Relaxed point defects in Cu2InGaTe2Se2 (C2)

Each is one defect in a periodic cell, named by the atoms that it adds and removes. Nearby atoms may have rearranged, and its site needn't be the most stable one. Unless it was free, the lattice is the bulk crystal's, which may come from another functional.

One interstitial Ga atom (Cu12Ga7In6Se12Te12, atomic moments summing to 0.7 μB), relaxed in r2SCAN+rVV10:
49
Lattice="4.1806 -5.8718 8.353 4.1806 5.8718 8.353 -8.3229 0 8.346" pbc="T T T"
In -0.008 -0.006 4.27
Cu 2.047 3.165 6.245
Ga 2.089 -2.75 6.27
Se 0.008 -1.462 6.457
Cu 4.133 -5.824 8.297
In -4.128 0.004 8.251
Te 1.918 1.624 8.277
Te 2.211 -4.221 8.417
Cu 0.018 -0.057 8.385
In 4.126 -0.025 8.375
Te -1.903 1.623 8.398
Se 0.02 -1.449 10.33
Ga 1.98 3.08 10.435
Cu -2.099 3.156 10.424
Se 4.06 4.43 10.398
Ga -2.036 -2.792 10.482
Cu 2.093 -2.69 10.452
Se -0.051 4.455 10.488
Se 4.146 -1.408 10.598
Se -4.046 -1.433 10.654
Te 1.95 -4.229 12.465
Cu -4.158 -0.007 12.548
In 0.012 -0.034 12.542
Cu 4.133 -0.029 12.534
Te -2.217 1.624 12.454
Te 6.073 1.617 12.508
Te -1.901 -4.271 12.602
Te -6.092 1.635 12.562
Te 2.216 1.62 12.568
Se 0.128 4.44 14.304
Cu -2.103 -2.62 14.528
Se -4.187 -1.399 14.484
Se 4.168 -1.431 14.471
Ga 2.099 -2.771 14.612
Ga -1.959 3.113 14.56
Cu 2.124 3.148 14.599
Se 0.027 -1.456 14.749
Se -4.176 4.415 14.669
Te -2.254 -4.067 16.602
Cu 0.089 -0.108 16.714
In 4.155 0.021 16.651
Te -1.886 1.503 16.725
Te 1.925 1.649 16.655
Ga -2.255 4.53 16.907
Se 0.002 -1.473 18.661
Ga -2.114 -2.732 18.799
Cu -1.922 3.066 18.828
In 0.019 0.009 20.828
Cu 4.219 -0.022 20.76

One interstitial Ga atom (Cu12Ga7In6Se12Te12, charge +2, atomic moments summing to 0.8 μB), loosely relaxed in r2SCAN+rVV10:
49
Lattice="4.1806 -5.8718 8.353 4.1806 5.8718 8.353 -8.3229 0 8.346" pbc="T T T"
In 0.019 0.047 4.161
Ga 2.086 -2.756 6.265
Cu 2.09 3.189 6.276
Se 0.004 -1.415 6.354
Cu -0.008 -0.021 8.302
Te 1.941 1.639 8.296
Cu 4.169 -5.865 8.372
Te 2.258 -4.207 8.422
In 4.134 -0.038 8.365
In -4.148 0.087 8.418
Te -1.896 1.666 8.451
Se 0.03 -1.475 10.215
Se 4.187 4.484 10.312
Ga 2.123 3.15 10.416
Cu 2.124 -2.689 10.458
Cu -2.072 3.226 10.472
Ga -2.086 -2.703 10.553
Se -4.131 -1.371 10.604
Se 4.199 -1.43 10.582
Se 0.049 4.45 10.59
In 0.019 -0.066 12.356
Te 1.951 -4.222 12.479
Cu 4.222 -0.065 12.542
Te 2.3 1.596 12.535
Te -2.219 1.674 12.493
Te 6.086 1.67 12.465
Cu 0.041 5.845 12.532
Te -1.886 -4.235 12.638
Cu -4.134 -0.001 12.572
Te -6.055 1.657 12.6
Se -4.15 -1.427 14.501
Se 4.194 -1.443 14.493
Se -0.036 4.513 14.547
Ga 2.13 -2.781 14.633
Cu -2.065 -2.668 14.642
Cu 2.128 3.136 14.644
Ga -2.231 3.237 14.643
Se 0.039 -1.436 14.684
Ga 0.136 1.631 14.73
Se -4.241 4.561 14.721
Te -2.224 -4.206 16.659
In 4.309 -0.072 16.701
Cu 0.003 0.024 16.667
Te 2.08 1.617 16.797
Te -1.994 1.722 16.827
Se 0.024 -1.39 18.645
Ga -2.045 -2.748 18.803
Cu -2.04 3.276 18.848
In 0.017 0.083 20.829

One interstitial Ga atom (Cu32Ga17In16Se32Te32, charge +1), relaxed in r2SCAN+rVV10:
129
Lattice="-8.3229 -11.7436 8.346 8.3229 -11.7436 -8.346 8.3484 -11.7436 8.3554" pbc="T T T"
Se 8.201 -13.16 -6.299
Te 10.266 -16.006 -4.185
Te 6.087 -10.105 -4.238
Te 6.388 -15.979 -4.096
Se 8.339 -19.023 -2.204
Se 4.156 -13.161 -2.207
Ga 6.269 -20.359 -2.103
Cu 10.428 -20.292 -2.086
Ga 2.086 -14.508 -2.09
Cu 6.242 -14.428 -2.079
Cu 2.082 -8.556 -2.088
Se 4.191 -19.024 -1.969
Se 12.514 -19.023 -1.963
Se 8.346 -13.175 -1.95
Se 4.187 -7.306 -1.982
Te 10.281 -21.831 -0.061
Te 1.943 -21.718 -0.087
Te 6.106 -15.97 -0.058
Te 1.939 -10.1 -0.069
Cu 4.174 -17.639 0
In 8.339 -17.595 0.004
Cu 12.516 -17.64 0.005
Cu 0.008 -11.774 -0.007
Cu 8.343 -11.777 0.007
In 4.172 -11.73 -0.002
Te 2.254 -4.393 0.036
Te 6.448 -21.802 0.066
Te 14.68 -21.788 0.077
Te 2.242 -15.971 0.062
Te 10.58 -15.975 0.068
Te 6.411 -10.106 0.06
Se 8.36 -24.897 1.962
Se 4.168 -19.016 1.973
Se 12.496 -19.024 1.973
Se 0.004 -13.16 1.959
Se 8.34 -13.173 1.964
Se 4.174 -7.321 1.987
Cu 2.241 -26.31 2.127
Ga 6.326 -26.27 2.094
Ga 14.483 -26.302 2.103
Cu 10.415 -26.185 2.082
Ga 10.43 -20.373 2.093
Cu -2.083 -20.271 2.116
Ga 2.078 -20.318 2.104
Cu 6.265 -20.275 2.099
Ga -2.066 -14.5 2.078
Ga 6.256 -14.501 2.09
Cu 2.095 -14.425 2.083
Ga 2.088 -8.653 2.09
Se 4.288 -24.895 2.214
Se 12.477 -24.899 2.216
Se 0.002 -19.007 2.213
Se 8.362 -19.021 2.21
Se 4.186 -13.158 2.206
Se 0.007 -7.313 2.227
Te 10.278 -27.715 4.113
Te 6.125 -21.843 4.101
Te 1.946 -15.966 4.107
Te 10.283 -15.977 4.106
Te -2.217 -10.094 4.105
Te 6.094 -10.095 4.11
Te 6.425 -27.722 4.249
Cu 4.206 -23.519 4.178
In 8.353 -23.477 4.176
Cu 12.497 -23.516 4.186
Te 2.273 -21.841 4.219
Te 10.579 -21.836 4.243
In -4.148 -17.601 4.17
Cu 0.02 -17.639 4.184
In 4.175 -17.595 4.184
Cu 8.349 -17.647 4.182
Te -1.912 -15.978 4.223
Te 6.418 -15.977 4.233
Cu 4.166 -11.775 4.171
In 0.008 -11.736 4.168
Te 2.24 -10.103 4.247
Cu -0.013 -5.91 4.171
In 0.018 -23.423 4.251
Se 8.326 -30.757 6.135
Se 4.183 -24.901 6.139
Se 8.327 -19.05 6.135
Se 0.009 -19.045 6.131
Se -4.069 -13.158 6.06
Se 4.157 -13.162 6.137
Ga 6.263 -32.097 6.243
Cu 10.428 -31.984 6.204
Ga -6.162 -14.521 6.238
Cu -2.02 -14.441 6.244
Cu 6.216 -14.441 6.247
Ga 2.117 -26.231 6.281
Cu 6.276 -26.168 6.263
Ga -2.063 -20.383 6.257
Ga 6.254 -20.392 6.256
Cu 2.102 -20.309 6.253
Ga 2.09 -14.513 6.263
Se 8.303 -13.17 6.321
Se 8.365 -24.902 6.382
Se 4.188 -19.04 6.377
Se 0.035 -13.152 6.382
In 8.351 -29.334 8.349
Te 6.12 -27.708 8.285
In 4.185 -23.466 8.342
Te 1.949 -21.846 8.279
Cu 4.174 -17.656 8.342
In 0.016 -17.615 8.337
Te -2.207 -15.972 8.279
Te 6.107 -15.981 8.275
Cu 0.033 -11.764 8.346
In -4.08 -11.677 8.274
In 4.166 -11.743 8.344
Cu 8.265 -11.664 8.297
Te 6.423 -21.848 8.41
Cu -4.066 -17.725 8.357
In 8.296 -17.673 8.364
Te 2.248 -15.983 8.408
Ga -6.474 -13.096 8.573
Se 4.177 -19.032 10.313
Cu 2.114 -26.173 10.433
Ga 2.108 -20.374 10.424
Cu -2.045 -20.308 10.429
Cu 6.259 -20.307 10.431
Se 4.203 -24.909 10.532
Se 0.036 -19.035 10.55
Cu 4.206 -23.508 12.476
In 0.013 -23.44 12.476
In -4.127 -17.61 12.517
Cu 0.03 -17.645 12.509
In 4.178 -17.611 12.523
Te 2.267 -21.843 12.574

One interstitial Ga atom (Cu12Ga7In6Se12Te12, charge +3), relaxed in HSE06:
49
Lattice="4.1806 -5.8718 8.353 4.1806 5.8718 8.353 -8.3229 0 8.346" pbc="T T T"
In 0.054 0.075 4.138
Ga 2.069 -2.765 6.259
Se -0.002 -1.418 6.295
Cu 2.076 3.15 6.281
Cu -0.014 -0.02 8.259
Te 1.972 1.614 8.333
Cu 4.151 -5.857 8.39
Te 2.233 -4.187 8.421
In 4.149 -0.056 8.376
In -4.135 0.105 8.464
Te -1.898 1.668 8.479
Se -0.013 -1.537 10.156
Se 4.167 4.466 10.338
Ga 2.112 3.153 10.422
Ga -2.12 -2.74 10.532
Cu 2.136 -2.683 10.487
Cu -2.059 3.221 10.527
Se -4.094 -1.352 10.623
Se 4.24 -1.423 10.579
Se 0.073 4.455 10.565
In 0.069 -0.211 12.296
Te 1.972 -4.227 12.52
Te 6.066 1.679 12.464
Cu 0.058 5.819 12.547
Te -1.892 -4.264 12.605
Cu 4.213 -0.071 12.573
Cu -4.042 0.025 12.627
Te 2.221 1.555 12.556
Te -6.001 1.652 12.577
Te -2.062 1.693 12.653
Se 4.181 -1.46 14.528
Se -4.178 -1.436 14.537
Cu -2.084 -2.687 14.623
Se 0.051 -1.425 14.629
Cu 2.129 3.136 14.627
Se -0.11 4.48 14.601
Ga 2.146 -2.795 14.665
Ga 0.093 1.714 14.689
Ga -2.34 3.359 14.716
Se -4.315 4.633 14.67
Cu -0.018 0.045 16.577
Te -2.206 -4.224 16.662
In 4.332 -0.068 16.694
Te 2.076 1.601 16.751
Te -1.999 1.758 16.78
Se 0.02 -1.369 18.61
Ga -2.023 -2.752 18.792
Cu -2.016 3.294 18.852
In -0.006 0.123 20.769

One interstitial Ga atom (Cu12Ga7In6Se12Te12, charge +2, atomic moments summing to 0.8 μB), loosely relaxed in HSE06:
49
Lattice="4.1806 -5.8718 8.353 4.1806 5.8718 8.353 -8.3229 0 8.346" pbc="T T T"
Cu -0.009 -0.001 0.02
In 0.015 0.063 4.159
Ga 2.088 -2.761 6.26
Se 0.032 -1.411 6.323
Cu 2.081 3.186 6.275
Cu -0.003 -0.026 8.296
Te 1.955 1.641 8.32
Te 2.256 -4.2 8.409
In 4.134 -0.024 8.363
In -4.151 0.093 8.413
Te -1.899 1.665 8.437
Se 0.004 -1.493 10.226
Se 4.168 4.477 10.343
Ga 2.121 3.148 10.42
Ga -2.095 -2.707 10.548
Cu 2.126 -2.689 10.469
Cu -2.073 3.221 10.476
Se -4.113 -1.366 10.573
Se 4.222 -1.418 10.552
Se 0.065 4.448 10.556
In 0.019 -0.07 12.335
Te 1.947 -4.221 12.509
Cu 4.214 -0.07 12.546
Te 2.271 1.593 12.539
Te -2.184 1.671 12.531
Te 6.089 1.667 12.475
Cu 0.039 5.824 12.534
Te -1.882 -4.233 12.619
Cu -4.124 -0.009 12.574
Te -6.053 1.654 12.582
Se -4.171 -1.427 14.531
Se 4.168 -1.442 14.524
Ga 2.123 -2.773 14.639
Cu -2.064 -2.661 14.641
Se 0.056 -1.405 14.643
Cu 2.146 3.146 14.65
Ga -2.249 3.248 14.643
Se -0.061 4.481 14.572
Se -4.236 4.572 14.685
Ga 0.148 1.634 14.751
Te -2.208 -4.212 16.669
In 4.313 -0.058 16.699
Cu 0.002 0.005 16.681
Te 2.093 1.607 16.803
Te -1.994 1.722 16.791
Se 0.002 -1.396 18.682
Ga -2.049 -2.755 18.801
Cu -2.038 3.273 18.845
In 0.007 0.106 20.825

One interstitial Ga atom (Cu12Ga7In6Se12Te12, charge +1), relaxed in HSE06:
49
Lattice="4.1806 -5.8718 8.353 4.1806 5.8718 8.353 -8.3229 0 8.346" pbc="T T T"
In -0.007 0.068 4.239
Cu 2.059 3.172 6.23
Ga 2.083 -2.741 6.266
Se 0.025 -1.431 6.363
In -4.086 0.089 8.282
Te 1.943 1.632 8.279
Te 2.167 -4.19 8.414
Cu 0.024 -0.067 8.354
In 4.122 -0.02 8.354
Te -1.874 1.657 8.387
Se 0.001 -1.429 10.349
Ga -2.023 -2.796 10.443
Ga 1.992 3.058 10.432
Cu -2.085 3.188 10.428
Se 4.052 4.433 10.417
Cu 2.09 -2.674 10.471
Se -4.05 -1.43 10.518
Se 4.184 -1.422 10.539
Se 0.004 4.46 10.498
Te -2.211 1.6 12.432
Te 1.933 -4.244 12.475
Cu -4.164 -0.059 12.498
Cu 4.129 -0.066 12.518
In 0.026 0.005 12.525
Te -6.08 1.625 12.544
Cu 0.003 5.812 12.486
Te -1.912 -4.247 12.585
Te 2.231 1.631 12.572
Te 6.081 1.583 12.554
Se -4.196 -1.415 14.498
Se 4.155 -1.437 14.502
Ga -2.005 3.04 14.545
Se 0.039 4.438 14.462
Ga 2.104 -2.768 14.591
Cu -2.085 -2.622 14.558
Cu 2.106 3.173 14.616
Se 0.059 -1.433 14.698
Se -4.134 4.413 14.655
Te -2.198 -4.13 16.622
Cu 8.243 0.069 16.643
Cu 0.074 -0.124 16.722
In 4.157 0.016 16.665
Te -1.916 1.494 16.713
Te 1.946 1.627 16.654
Ga -2.309 4.501 16.945
Se -0.013 -1.453 18.721
Ga -2.091 -2.739 18.798
Cu -1.934 3.01 18.879
In 0.036 0.048 20.85

One interstitial Ga atom (Cu12Ga7In6Se12Te12, atomic moments summing to 0.7 μB), relaxed in HSE06:
49
Lattice="4.1806 -5.8718 8.353 4.1806 5.8718 8.353 -8.3229 0 8.346" pbc="T T T"
In -0.012 0.025 4.261
Cu 2.08 3.184 6.245
Ga 2.087 -2.74 6.286
Se 0.019 -1.448 6.411
Cu 4.105 -5.795 8.285
In -4.123 0.004 8.26
Te 1.931 1.632 8.288
Te 2.173 -4.212 8.416
Cu 0.016 -0.065 8.384
In 4.137 0.016 8.378
Te -1.913 1.622 8.377
Se 0 -1.454 10.362
Ga 1.996 3.08 10.434
Cu -2.101 3.166 10.408
Se 4.061 4.431 10.425
Ga -2.043 -2.802 10.497
Cu 2.104 -2.675 10.464
Se -0.022 4.452 10.452
Se 4.18 -1.393 10.56
Se -4.034 -1.459 10.652
Te -2.22 1.586 12.422
Te 1.948 -4.241 12.474
In 0.023 -0.009 12.528
Cu 4.14 -0.046 12.534
Te -1.905 -4.279 12.604
Cu -4.174 -0.029 12.555
Te -6.105 1.637 12.552
Te 2.221 1.618 12.554
Te 6.084 1.598 12.56
Se 0.071 4.408 14.323
Cu -2.097 -2.607 14.528
Se -4.208 -1.395 14.533
Se 4.153 -1.44 14.497
Ga -1.959 3.065 14.502
Ga 2.1 -2.785 14.606
Cu 2.11 3.146 14.606
Se -4.099 4.415 14.644
Se 0.058 -1.44 14.705
Te -2.24 -4.067 16.607
In 4.14 0.03 16.643
Cu 0.065 -0.114 16.712
Te -1.892 1.541 16.696
Te 1.928 1.644 16.678
Ga -2.256 4.55 16.936
Se -0.026 -1.465 18.691
Ga -2.114 -2.745 18.787
Cu -1.917 3.033 18.877
In 0.026 0.024 20.83
Cu 4.198 -0.045 20.759

One interstitial Ga atom (Cu12Ga7In6Se12Te12, charge -1), loosely relaxed in HSE06:
49
Lattice="4.1806 -5.8718 8.353 4.1806 5.8718 8.353 -8.3229 0 8.346" pbc="T T T"
In 0.066 0.112 4.272
Cu 1.724 2.863 6.216
Ga 2.217 -2.679 6.299
Se 0.127 -1.399 6.37
Se 2.733 4.597 7.555
In -4.04 -0.022 8.303
Cu -0.066 -0.103 8.369
Te 1.955 1.386 8.351
Te -1.899 1.684 8.399
Cu 4.189 -5.6 8.627
Te 2.269 -3.857 8.577
Ga 2.229 3.172 10.266
Ga -1.969 -2.78 10.374
Se 0 -1.365 10.398
Se 0.159 4.466 10.425
Se -4.016 -1.425 10.497
Se 4.398 -1.355 10.549
Cu -1.977 3.216 10.47
Se 4.29 4.533 10.499
Cu 2.197 -2.427 10.662
Te -1.883 -4.277 12.441
Te 2.313 1.669 12.448
Te 1.961 -4.237 12.475
Cu -3.966 -0.006 12.455
In 0.045 0.121 12.523
Te -5.952 1.64 12.487
Te 6.149 1.714 12.546
Cu 0.049 5.771 12.479
Cu 4.228 -0.013 12.566
Te -2.118 1.763 12.568
Se 3.973 -1.488 14.441
Cu -2.087 -2.74 14.477
Se -4.063 -1.364 14.467
Cu 2.306 3.128 14.545
Se 0.232 4.42 14.492
Ga 1.954 -2.758 14.594
Se -0.039 -1.394 14.649
Ga -3.714 4.654 14.569
Ga -1.863 3.162 14.802
Te -2.098 -4.264 16.551
Cu 0.2 -0.034 16.616
In 4.485 0.038 16.575
Te 2.154 1.601 16.589
In -3.997 0.029 16.675
Te -1.752 1.599 16.873
Se 0.104 -1.432 18.574
Ga -1.936 -2.755 18.703
Cu -1.987 3.228 18.85
In 0.001 0.028 20.756
